Relaxed crystal structures

Rb2MgS2 (Ibam), relaxed in HSEsol:
{"group": "Ibam", "cell": {"a": 7.089, "b": 13.025, "c": 6.354}, "sites": [["Rb", "8j", 0.1541, 0.3518, 0], ["Mg", "4a", 0, 0, 0.25], ["S", "8j", 0.1883, 0.1002, 0]]}

Na2ZnS2 (Ibam), relaxed in HSEsol:
{"group": "Ibam", "cell": {"a": 6.364, "b": 11.068, "c": 5.856}, "sites": [["Na", "8j", 0.151, 0.3576, 0], ["Zn", "4a", 0, 0, 0.25], ["S", "8j", 0.2129, 0.1112, 0]]}

Na2PtS2 (Cmc21), relaxed in HSEsol:
{"group": "Cmc2_1", "cell": {"a": 3.528, "b": 10.348, "c": 10.786}, "sites": [["Na", "4a", 0, 0.4312, 0.125], ["Na", "4a", 0, 0.1714, 0.3391], ["Pt", "4a", 0, 0.1348, 0.001], ["S", "4a", 0, 0.7184, 0.1185], ["S", "4a", 0, 0.5511, 0.8841]]}

Cu2MgS2 (P-3m1), relaxed in HSEsol:
{"group": "P-3m1", "cell": {"a": 3.761, "c": 6.207}, "sites": [["Mg", "1a", 0, 0, 0], ["Cu", "2d", "1/3", "2/3", 0.6127], ["S", "2d", "1/3", "2/3", 0.233]]}

CaCu2S2 (P-3m1), relaxed in HSEsol:
{"group": "P-3m1", "cell": {"a": 3.881, "c": 6.446}, "sites": [["Ca", "1a", 0, 0, 0], ["Cu", "2d", "1/3", "2/3", 0.6257], ["S", "2d", "1/3", "2/3", 0.2568]]}

Cu2ZnS2 (P-3m1), relaxed in HSEsol:
{"group": "P-3m1", "cell": {"a": 3.712, "c": 6.18}, "sites": [["Zn", "1a", 0, 0, 0], ["Cu", "2d", "1/3", "2/3", 0.6061], ["S", "2d", "1/3", "2/3", 0.2254]]}

BaCu2S2 (I4/mmm), relaxed in HSEsol:
{"group": "I4/mmm", "cell": {"a": 3.857, "c": 12.493}, "sites": [["Ba", "2a", 0, 0, 0], ["Cu", "4d", 0, 0.5, 0.25], ["S", "4e", 0, 0, 0.3614]]}

Si2CS2 (I-4m2), relaxed in HSEsol:
{"group": "I-4m2", "cell": {"a": 3.216, "c": 16.2}, "sites": [["C", "2a", 0, 0, 0], ["Si", "4f", 0, 0.5, 0.0652], ["S", "4e", 0, 0, 0.3503]]}

Cu2MgS2 (Ibam), relaxed in HSEsol:
{"group": "Ibam", "cell": {"a": 6.494, "b": 8.034, "c": 6.778}, "sites": [["Cu", "8j", 0.0804, 0.3623, 0], ["Mg", "4a", 0, 0, 0.25], ["S", "8j", 0.2339, 0.1158, 0]]}

Cu2MgS2 (P42/nmc), relaxed in HSEsol:
{"group": "P4_2/nmc", "origin": 1, "cell": {"a": 3.863, "c": 11.567}, "sites": [["Mg", "2a", 0, 0, 0], ["Cu", "4c", 0, 0, 0.2677], ["S", "4d", 0, 0.5, 0.1286]]}
